Relaxed structures from a DFT study of randomly placed Si atoms on Pd sites in PdSi (Pnma); 6.2 per 100 lattice sites, or 12% of the Pd sites

They can include metastable forms, forms that only their symmetry keeps from distorting, and reference structures, such as a clean host or a free molecule. Many lattices were held, and may come from another functional. Learned potentials proposed many of the starting structures, and made any amorphous part.

A periodic cell (84 Pd and 108 Si atoms), relaxed in PBEsol with the lattice free:
192
Lattice="5.4414 -0.0134 -12.3101 10.8217 7.0606 6.1356 5.449 -14.1721 -0.0114" pbc="T T T"
Si 7.191 -4.449 -11.644
Pd 10.872 -13.262 -11.145
Pd 10.921 -9.79 -11.131
Pd 8.178 0.918 -10.404
Pd 8.197 -6.269 -10.334
Pd 8.24 -2.633 -10.338
Si 9.924 -4.454 -9.895
Si 9.912 -11.518 -9.686
Si 9.962 -8.015 -9.676
Si 9.922 -0.852 -9.719
Si 9.945 2.618 -9.688
Si 11.744 -2.737 -8.858
Si 11.866 -9.799 -8.773
Si 12.017 -6.397 -8.82
Si 6.382 -2.597 -8.814
Si 6.372 0.902 -8.761
Si 11.83 0.913 -8.805
Si 6.358 -6.208 -8.708
Pd 8.113 -11.477 -8.068
Pd 13.588 -11.536 -8.066
Pd 8.121 -0.812 -8.089
Pd 13.685 -8.135 -7.959
Pd 8.122 -8.002 -8.048
Pd 8.197 -4.516 -8.036
Pd 13.47 -4.406 -8.02
Pd 13.56 2.58 -8.031
Si 13.57 -0.906 -7.941
Si 16.253 -8.026 -7.572
Si 10.836 -4.622 -7.635
Pd 5.339 -4.296 -7.452
Pd 16.311 -4.419 -7.444
Pd 5.374 -0.882 -7.367
Pd 10.912 -0.921 -7.397
Pd 16.238 -0.879 -7.378
Pd 10.85 -11.527 -7.326
Pd 10.876 -8.089 -7.334
Pd 10.866 2.589 -7.294
Si 9.162 -2.638 -6.793
Si 14.491 -6.153 -6.677
Si 14.554 4.406 -6.748
Si 9.086 -13.227 -6.61
Si 9.109 -9.762 -6.614
Si 9.121 -6.333 -6.609
Si 19.836 -6.238 -6.576
Si 14.433 -2.718 -6.606
Si 9.133 0.882 -6.623
Si 14.498 0.851 -6.574
Si 14.672 -9.888 -6.536
Si 7.173 -4.419 -5.781
Si 7.198 -11.516 -5.719
Si 12.658 -11.522 -5.697
Si 7.142 -8.092 -5.71
Si 12.689 -8.059 -5.682
Si 17.911 -7.963 -5.704
Si 12.362 -4.47 -5.702
Si 18.036 -0.925 -5.707
Si 7.241 -0.828 -5.743
Si 12.703 2.539 -5.687
Si 18.019 -4.421 -5.602
Si 12.602 -0.97 -5.621
Pd 16.281 -2.672 -5.08
Pd 16.406 4.447 -5.091
Pd 10.932 -9.798 -4.997
Pd 10.898 -6.441 -4.96
Pd 16.285 -6.12 -5.024
Pd 10.921 0.818 -4.994
Pd 16.316 0.826 -4.99
Pd 5.467 0.862 -4.998
Pd 5.46 -2.583 -4.937
Pd 10.758 -2.634 -4.897
Pd 11.054 4.276 -4.822
Si 5.473 -6.199 -4.708
Si 8.168 -2.672 -4.481
Si 13.715 4.407 -4.459
Pd 8.178 -13.229 -4.252
Pd 8.174 -9.825 -4.25
Pd 13.713 -9.777 -4.251
Pd 8.085 -6.248 -4.341
Pd 13.598 -6.215 -4.325
Pd 13.535 -2.769 -4.266
Pd 8.2 0.918 -4.259
Pd 18.986 -6.206 -4.227
Pd 19.02 -2.645 -4.23
Pd 13.61 0.773 -4.221
Si 9.943 -11.538 -3.556
Si 15.407 -7.979 -3.626
Si 9.916 -4.593 -3.625
Si 15.29 -4.411 -3.568
Si 15.301 -0.975 -3.587
Si 15.249 2.656 -3.639
Si 15.253 6.176 -3.589
Si 9.896 -8.1 -3.539
Si 4.398 -4.349 -3.504
Si 4.479 -0.834 -3.512
Si 9.843 -0.838 -3.51
Si 9.989 2.563 -3.484
Si 17.153 -6.109 -2.661
Si 17.191 -2.726 -2.685
Si 6.362 -13.233 -2.629
Si 6.361 -9.803 -2.616
Si 11.867 -9.774 -2.639
Si 11.795 -6.264 -2.63
Si 11.763 -2.684 -2.612
Si 6.471 -2.606 -2.622
Si 11.818 0.815 -2.587
Si 6.38 0.896 -2.634
Si 11.987 4.386 -2.547
Si 6.39 -6.219 -2.447
Pd 8.096 -8.073 -1.973
Pd 13.566 -7.959 -2.012
Pd 8.091 -4.473 -2.004
Pd 13.496 -0.97 -1.953
Pd 8.131 2.624 -1.953
Pd 8.131 -11.538 -1.912
Pd 13.483 -4.49 -1.946
Pd 2.656 -0.766 -1.894
Pd 8.095 -0.781 -1.853
Si 13.496 6.222 -1.782
Si 13.535 2.635 -1.681
Si 2.705 -4.365 -1.621
Pd 16.216 -1.021 -1.27
Pd 5.367 -11.522 -1.204
Pd 10.867 -11.511 -1.186
Pd 10.835 -8.047 -1.163
Pd 16.277 -7.947 -1.221
Pd 5.379 -4.367 -1.204
Pd 10.774 -4.437 -1.221
Pd 16.202 -4.427 -1.173
Pd 5.396 -0.866 -1.181
Pd 10.792 -0.938 -1.162
Pd 5.395 -8.031 -1.138
Pd 10.859 2.634 -1.115
Si 9.103 -6.266 -0.687
Si 9.14 4.434 -0.648
Si 9.117 -9.795 -0.475
Si 14.497 -6.21 -0.524
Si 9.045 -2.671 -0.526
Si 14.475 -2.702 -0.506
Si 14.67 0.78 -0.503
Si 3.655 -6.223 -0.4
Si 3.607 -2.516 -0.421
Si 3.684 0.916 -0.444
Si 9.126 0.907 -0.434
Si 14.404 4.462 -0.342
Si 7.181 -11.54 0.429
Si 7.255 -8.099 0.4
Si 12.678 -7.978 0.355
Si 7.223 -4.367 0.365
Si 12.587 -4.423 0.434
Si 12.62 -0.901 0.387
Si 7.276 2.571 0.385
Si 7.215 -0.858 0.466
Si 1.757 -0.813 0.473
Si 12.632 2.664 0.639
Si 12.519 6.243 0.55
Pd 10.782 -6.17 1.133
Pd 10.867 -2.694 1.121
Pd 5.466 -2.583 1.113
Pd 10.955 -9.804 1.159
Pd 5.502 -6.268 1.173
Pd 16.263 -6.163 1.153
Pd 16.273 -2.751 1.156
Pd 5.498 0.886 1.157
Pd 10.929 0.872 1.196
Pd 10.806 4.417 1.218
Si 8.153 -6.192 1.59
Si 8.176 4.384 1.651
Pd 13.545 -6.239 1.807
Pd 13.571 -2.592 1.839
Pd 13.67 0.775 1.8
Pd 8.21 -9.834 1.892
Pd 8.16 -2.655 1.869
Pd 8.215 0.875 1.914
Pd 13.548 4.538 1.971
Si 9.846 -8.032 2.439
Si 15.244 -7.915 2.6
Si 9.838 -4.376 2.606
Si 15.153 -4.442 2.597
Si 15.353 -0.997 2.65
Si 9.868 -0.912 2.573
Si 9.906 2.588 2.636
Si 11.718 -6.235 3.427
Si 11.893 -9.838 3.476
Si 11.78 -2.569 3.481
Si 11.894 0.852 3.52
Si 11.739 4.529 3.567
Pd 13.52 -0.892 4.248
Pd 13.453 -7.958 4.29
Si 13.491 -4.433 4.422
Pd 10.89 2.634 4.93
Pd 10.739 6.27 4.966
Si 14.452 -2.646 5.734

A periodic cell (84 Pd and 108 Si atoms), relaxed in PBEsol with the lattice free:
192
Lattice="0.0043 0.0368 -12.3124 -10.8534 -10.677 0.0347 -10.8073 10.6264 -0.0266" pbc="T T T"
Si -9.082 2.784 -12.012
Si -9.224 -4.486 -11.917
Si -3.611 -0.964 -11.884
Si -19.916 -0.816 -11.874
Si -3.644 2.758 -11.896
Si -9.16 6.164 -11.922
Si -9.09 -8.033 -11.837
Si -14.48 -4.361 -11.779
Si -9.072 -0.998 -11.778
Si -14.46 -0.848 -11.775
Si -14.433 2.668 -11.835
Si -14.712 6.187 -11.834
Pd -10.784 4.423 -11.151
Pd -5.39 4.509 -11.219
Pd -10.76 -2.647 -11.062
Pd -5.406 0.807 -11.112
Pd -16.189 0.96 -11.138
Pd -10.727 8.059 -11.068
Pd -10.964 -9.759 -11.039
Pd -10.801 -6.355 -10.997
Pd -16.313 -2.606 -11.045
Pd -5.391 -2.433 -11.005
Pd -16.255 4.315 -11.028
Si -10.778 0.878 -10.882
Si -18.953 -2.673 -10.664
Si -2.725 0.902 -10.669
Pd -8.215 1.005 -10.601
Si -8.187 -6.183 -10.475
Pd -8.085 4.383 -10.466
Pd -13.535 -6.14 -10.383
Pd -8.072 -2.846 -10.395
Pd -13.492 -2.625 -10.362
Pd -18.948 0.881 -10.398
Pd -13.439 0.92 -10.439
Pd -13.474 4.468 -10.43
Pd -13.478 7.859 -10.435
Si -6.347 2.675 -9.929
Si -11.782 -4.471 -9.701
Si -6.282 -4.389 -9.695
Si -1.03 -0.909 -9.666
Si -17.183 -0.752 -9.666
Si -6.657 -0.802 -9.678
Si -11.702 6.209 -9.73
Si -6.527 6.209 -9.747
Si -11.95 -7.993 -9.589
Si -11.675 -0.918 -9.588
Si -17.243 2.58 -9.623
Si -11.685 2.713 -9.63
Si -15.372 -6.115 -8.836
Si -4.409 0.797 -8.788
Si -15.232 0.928 -8.799
Si -15.25 4.383 -8.756
Si -9.851 4.351 -8.784
Si -9.682 8.118 -8.779
Si -9.957 -9.764 -8.748
Si -9.894 -6.325 -8.667
Si -9.896 -2.803 -8.745
Si -4.47 -2.667 -8.713
Si -15.328 -2.586 -8.748
Si -9.687 0.92 -8.627
Pd -8.157 -4.561 -8.058
Pd -13.603 -4.387 -8.054
Pd -13.511 2.637 -8.068
Pd -13.523 6.185 -8.083
Pd -2.769 -0.993 -7.982
Pd -13.527 -0.886 -8.039
Pd -18.973 -0.757 -7.992
Pd -19.025 2.524 -7.979
Pd -7.995 2.715 -8.037
Pd -2.856 2.713 -7.938
Si -8.188 -1.098 -7.812
Si -8.117 6.353 -7.84
Si -5.417 2.727 -7.661
Pd -16.332 -4.374 -7.412
Pd -10.703 6.239 -7.427
Pd -10.855 9.799 -7.36
Pd -10.953 -8.057 -7.284
Pd -10.89 -4.525 -7.306
Pd -5.452 -4.498 -7.316
Pd -10.712 -0.892 -7.299
Pd -5.5 -0.9 -7.341
Pd -16.245 -0.754 -7.35
Pd -16.251 2.635 -7.33
Pd -10.787 2.595 -7.271
Si -7.123 0.859 -6.724
Si -12.527 4.435 -6.679
Si -7.201 -6.287 -6.598
Si -12.68 -6.207 -6.605
Si -12.579 -2.658 -6.639
Si -12.524 0.869 -6.601
Si -1.853 0.884 -6.637
Si -7.116 4.539 -6.597
Si -12.553 7.92 -6.643
Si -7.225 -2.844 -6.535
Si -17.891 -2.51 -6.535
Si -17.976 0.891 -6.506
Si -14.511 -4.455 -5.712
Si -9.097 -4.518 -5.672
Si -19.901 -0.855 -5.662
Si -3.692 -0.926 -5.659
Si -14.47 -0.787 -5.702
Si -14.408 2.646 -5.705
Si -8.948 2.721 -5.718
Si -14.455 6.153 -5.713
Si -9.125 -8.036 -5.623
Si -3.963 2.655 -5.638
Si -9.033 6.274 -5.558
Si -8.986 -0.935 -5.463
Pd -10.729 4.416 -5.097
Pd -10.75 8.032 -5.076
Pd -10.874 -9.771 -4.965
Pd -10.85 -6.281 -5.015
Pd -10.803 -2.665 -5.031
Pd -5.389 -2.682 -5.027
Pd -16.158 0.967 -4.952
Pd -16.181 4.323 -5.035
Pd -10.734 0.837 -4.915
Pd -5.342 4.63 -4.945
Pd -5.524 0.77 -4.841
Si -16.182 -2.578 -4.665
Pd -13.588 -2.622 -4.283
Pd -2.756 0.896 -4.275
Si -8.034 0.998 -4.335
Pd -13.452 4.417 -4.253
Pd -8.018 4.49 -4.255
Pd -13.47 7.913 -4.273
Pd -13.543 -6.242 -4.229
Pd -8.119 -6.246 -4.201
Pd -8.102 -2.809 -4.153
Pd -18.886 -2.598 -4.225
Pd -18.92 0.859 -4.192
Pd -13.457 0.894 -4.224
Si -11.882 -4.443 -3.752
Si -6.34 -4.518 -3.692
Si -11.743 6.195 -3.748
Si -0.994 -0.86 -3.582
Si -11.732 2.663 -3.61
Si -6.231 2.786 -3.57
Si -11.84 -8.02 -3.545
Si -6.422 -1.05 -3.461
Si -11.765 -0.918 -3.547
Si -17.183 2.653 -3.498
Si -17.138 -4.385 -3.414
Si -17.11 -0.758 -3.439
Si -9.895 4.434 -2.752
Si -9.975 -6.357 -2.66
Si -9.954 -2.71 -2.657
Si -4.502 -2.646 -2.663
Si -15.272 4.317 -2.66
Si -9.912 8.093 -2.706
Si -9.965 -9.782 -2.599
Si -4.475 0.841 -2.563
Si -15.272 0.891 -2.577
Si -15.299 -6.178 -2.533
Si -9.814 0.812 -2.541
Si -15.199 -2.657 -2.376
Pd -8.12 2.662 -2.017
Pd -2.775 2.704 -1.974
Pd -8.218 -8.02 -1.898
Pd -2.775 -0.988 -1.95
Pd -18.995 -0.875 -1.91
Pd -13.548 -0.816 -1.873
Pd -13.538 2.614 -1.909
Pd -8.155 6.237 -1.922
Pd -7.984 -4.515 -1.795
Pd -13.462 -4.447 -1.799
Pd -8.189 -1.04 -1.789
Pd -13.424 6.197 -1.844
Si -10.829 6.245 -1.481
Si -10.898 -4.528 -1.449
Si -5.385 -4.465 -1.424
Pd -10.85 2.73 -1.298
Pd -10.868 -1.004 -1.18
Pd -5.461 2.63 -1.183
Pd -10.882 9.788 -1.184
Pd -10.927 -8.062 -1.113
Pd -16.266 -4.429 -1.071
Pd -16.257 -0.858 -1.078
Pd -5.485 -0.896 -1.142
Pd -16.267 2.619 -1.134
Si -1.805 0.875 -0.653
Si -17.989 -2.644 -0.598
Si -7.193 0.873 -0.552
Si -12.373 0.907 -0.456
Si -12.593 4.367 -0.467
Si -7.19 4.449 -0.54
Si -12.583 -6.304 -0.397
Si -7.212 -6.348 -0.421
Si -7.131 -2.721 -0.374
Si -12.598 -2.586 -0.389
Si -18.022 0.871 -0.448
Si -12.533 7.987 -0.438

A periodic cell (84 Pd and 108 Si atoms), relaxed in PBEsol with the lattice free:
192
Lattice="-0.0153 7.1149 -12.3754 10.8188 7.1027 6.1944 10.7868 -7.083 -6.1565" pbc="T T T"
Si 10.859 0.943 -17.104
Si 9.913 2.726 -15.782
Si 11.759 0.933 -14.788
Pd 8.015 2.633 -14.16
Pd 13.486 2.595 -14.179
Si 5.382 2.652 -13.664
Pd 16.181 2.623 -13.548
Pd 10.755 -0.803 -13.411
Pd 10.801 2.731 -13.437
Si 14.504 4.519 -12.95
Si 14.475 0.856 -12.764
Si 9.038 0.961 -12.735
Si 9.006 4.323 -12.716
Si 3.647 4.58 -12.722
Si 1.729 6.179 -11.966
Si 12.522 6.221 -12.042
Si 12.615 -0.905 -11.888
Si 7.165 6.072 -11.934
Si 6.991 2.642 -11.783
Si 12.649 2.664 -11.804
Si 17.888 6.306 -11.661
Pd 16.281 4.448 -11.232
Pd 10.876 4.458 -11.191
Pd 5.413 7.946 -11.159
Pd 10.635 7.962 -11.212
Pd 16.195 8.115 -11.175
Pd 10.842 -2.551 -11.128
Pd 10.88 0.917 -11.147
Pd 5.438 4.565 -11.054
Si 8.094 7.96 -10.819
Pd 13.593 4.618 -10.586
Pd 13.475 7.844 -10.581
Pd 2.621 7.993 -10.512
Pd 13.595 0.801 -10.438
Pd 8.148 0.889 -10.372
Pd 2.722 4.383 -10.397
Pd 8.141 4.366 -10.37
Pd 19.039 4.513 -10.449
Pd 18.919 8.12 -10.396
Si 9.865 2.678 -9.887
Si 15.143 2.738 -9.792
Si 15.29 6.245 -9.777
Si 9.85 9.82 -9.803
Si 14.803 9.779 -9.784
Si 9.869 -0.846 -9.682
Si 4.484 2.659 -9.717
Si 9.808 6.141 -9.73
Si 4.467 6.275 -9.683
Si 4.423 9.67 -9.745
Si 20.72 6.312 -9.555
Si 11.724 7.898 -8.951
Si 11.863 4.566 -8.886
Si 11.79 -2.598 -8.82
Si 11.807 0.744 -8.816
Si 17.245 1.073 -8.793
Si 17.21 4.493 -8.844
Si 6.563 7.97 -8.831
Si 17.05 7.963 -8.822
Si 6.366 0.845 -8.717
Si 6.352 4.442 -8.715
Si 0.937 4.522 -8.679
Pd 8.052 -0.943 -8.096
Pd 13.522 -0.924 -8.111
Pd 19.038 2.802 -8.062
Pd 2.688 6.205 -8.117
Pd 13.475 6.29 -8.119
Pd 18.866 6.367 -8.055
Pd 8.118 9.809 -8.086
Pd 2.659 2.653 -8.032
Pd 8.276 2.696 -8.026
Pd 8.073 6.1 -8.012
Si 13.62 2.67 -7.916
Si 11.029 2.682 -7.7
Si 13.55 9.826 -7.702
Pd 10.966 9.717 -7.572
Pd 10.78 -4.271 -7.383
Pd 16.288 -0.798 -7.41
Pd 5.414 2.63 -7.359
Pd 16.206 2.796 -7.434
Pd 16.164 6.159 -7.371
Pd 10.774 6.252 -7.398
Pd 5.318 -0.935 -7.322
Pd 10.78 -0.94 -7.266
Pd 5.399 6.274 -7.319
Si 14.598 -2.701 -6.857
Si 9.1 0.82 -6.77
Si 3.633 0.89 -6.665
Si 3.696 4.426 -6.688
Si 9.064 8.006 -6.73
Si 9.167 11.503 -6.659
Si 9.029 -2.666 -6.565
Si 14.411 0.857 -6.619
Si 9.11 4.48 -6.558
Si 14.358 4.532 -6.611
Si 19.848 4.614 -6.575
Si 14.524 7.958 -6.559
Si 12.635 -4.368 -5.795
Si 7.223 2.629 -5.766
Si 17.966 2.826 -5.782
Si 7.205 9.874 -5.785
Si 7.136 -1.083 -5.744
Si 12.606 -0.745 -5.714
Si 1.596 2.65 -5.691
Si 12.625 6.233 -5.719
Si 17.942 6.24 -5.682
Si 7.198 6.244 -5.635
Si 11.947 2.713 -5.486
Si 12.336 9.743 -5.498
Pd 5.414 0.835 -5.004
Pd 16.232 1.013 -5.04
Pd 5.449 4.418 -5.006
Pd 16.195 4.455 -5.015
Pd 10.847 7.822 -5.041
Pd 5.507 8.008 -4.97
Pd 10.887 -2.695 -4.929
Pd 16.255 7.852 -4.856
Pd 10.58 0.747 -4.779
Pd 10.787 4.804 -4.842
Si 10.886 11.695 -4.831
Si 13.605 -2.55 -4.548
Si 8.062 0.748 -4.543
Pd 8.186 8.209 -4.36
Pd 2.676 0.894 -4.313
Pd 13.433 1.094 -4.288
Pd 18.918 1.179 -4.279
Pd 2.77 4.392 -4.311
Pd 8.114 4.363 -4.297
Pd 13.453 4.367 -4.255
Pd 8.097 -2.828 -4.212
Pd 18.944 4.482 -4.245
Pd 13.541 8.04 -4.207
Si 9.985 9.722 -3.71
Si 4.418 -0.874 -3.585
Si 15.257 -0.682 -3.576
Si 4.476 2.599 -3.636
Si 9.873 2.792 -3.597
Si 4.531 6.201 -3.59
Si 9.796 -1.116 -3.465
Si 15.212 2.723 -3.529
Si 20.698 2.75 -3.545
Si 15.205 6.142 -3.504
Si 9.468 6.323 -3.433
Si 6.191 -2.667 -2.653
Si 6.574 0.779 -2.667
Si 11.675 7.915 -2.65
Si 11.985 -2.692 -2.622
Si 17.147 -2.734 -2.572
Si 0.893 0.937 -2.608
Si 11.687 0.869 -2.554
Si 17.176 1.053 -2.625
Si 6.325 4.351 -2.631
Si 17.121 4.444 -2.626
Si 11.697 4.493 -2.53
Pd 13.482 -0.745 -1.953
Pd 2.687 2.59 -2.002
Pd 8.056 2.725 -1.957
Pd 8.007 -1.193 -1.855
Pd 2.611 -0.842 -1.93
Pd 13.406 2.691 -1.864
Pd 18.872 2.76 -1.883
Pd 13.42 6.238 -1.908
Si 18.91 -0.79 -1.491
Si 7.985 6.238 -1.524
Si 10.79 9.757 -1.376
Pd 16.302 -0.838 -1.283
Pd 10.717 -0.962 -1.181
Pd 5.318 -0.833 -1.187
Pd 5.362 2.488 -1.237
Pd 10.724 2.662 -1.156
Pd 10.663 6.239 -1.163
Pd 16.134 2.718 -1.144
Si 9.001 0.82 -0.758
Si 3.61 0.871 -0.46
Si 14.461 0.928 -0.491
Si 14.383 4.466 -0.465
Si 8.959 4.381 -0.402
Si 9.011 8.075 -0.397
Si 19.974 1.067 -0.345
Si 7.126 2.67 0.389
Si 12.496 6.292 0.415
Si 17.958 2.659 0.455
Si 12.497 2.669 0.56
Si 7.116 6.253 0.777
Pd 16.169 4.376 1.219
Pd 10.767 4.53 1.187
Pd 5.335 4.458 1.281
Pd 10.784 7.878 1.283
Pd 13.457 4.599 1.837
Pd 8.084 4.316 1.921
Si 9.481 6.239 2.654
Si 11.704 4.548 3.512
Pd 10.711 6.277 4.907
